Relaxed surfaces of Ba4TiBi4 (P-421c)

Miller indices refer to the conventional cell with roughly a = 9.4 Å, c = 8.5 Å. A slab's termination, or an adsorbate's site, needn't be the most stable one. Unless it was free, the lattice is the bulk crystal's, which may come from another functional.

A (110) slab (16 Ba, 16 Bi and 4 Ti atoms), relaxed in r2SCAN+rVV10 with the first 16 atoms held:
36
Lattice="8.352 0 0 0 13.5774 0 0 0 27.6993" pbc="T T F"
Bi 6.944 8.932 11.477
Bi 2.768 11.434 11.477
Ba 0.428 2.555 11.912
Ba 4.604 4.233 11.912
Bi 5.584 1.021 12.598
Bi 1.408 5.767 12.598
Ba 3.748 8.246 13.011
Ba 7.924 12.12 13.011
Ba 7.924 8.246 14.689
Ba 3.748 12.12 14.689
Bi 1.408 1.021 15.101
Bi 5.584 5.767 15.101
Ba 4.604 2.555 15.787
Ba 0.428 4.233 15.787
Bi 2.768 8.932 16.223
Bi 6.944 11.434 16.223
Ba 7.083 1.939 8.286
Ba 2.907 4.849 8.286
Bi 1.538 7.901 8.516
Bi 5.714 12.465 8.516
Ba 4.727 9.23 8.953
Ba 0.551 11.136 8.953
Bi 2.217 1.548 9.108
Bi 6.393 5.241 9.108
Ti 8.28 6.83 10.426
Ti 4.104 13.536 10.426
Ti 4.104 6.83 17.273
Ti 8.28 13.536 17.273
Bi 6.393 1.548 18.591
Bi 2.217 5.241 18.591
Ba 0.551 9.23 18.746
Ba 4.727 11.136 18.746
Bi 5.714 7.901 19.183
Bi 1.538 12.465 19.183
Ba 2.907 1.939 19.413
Ba 7.083 4.849 19.413
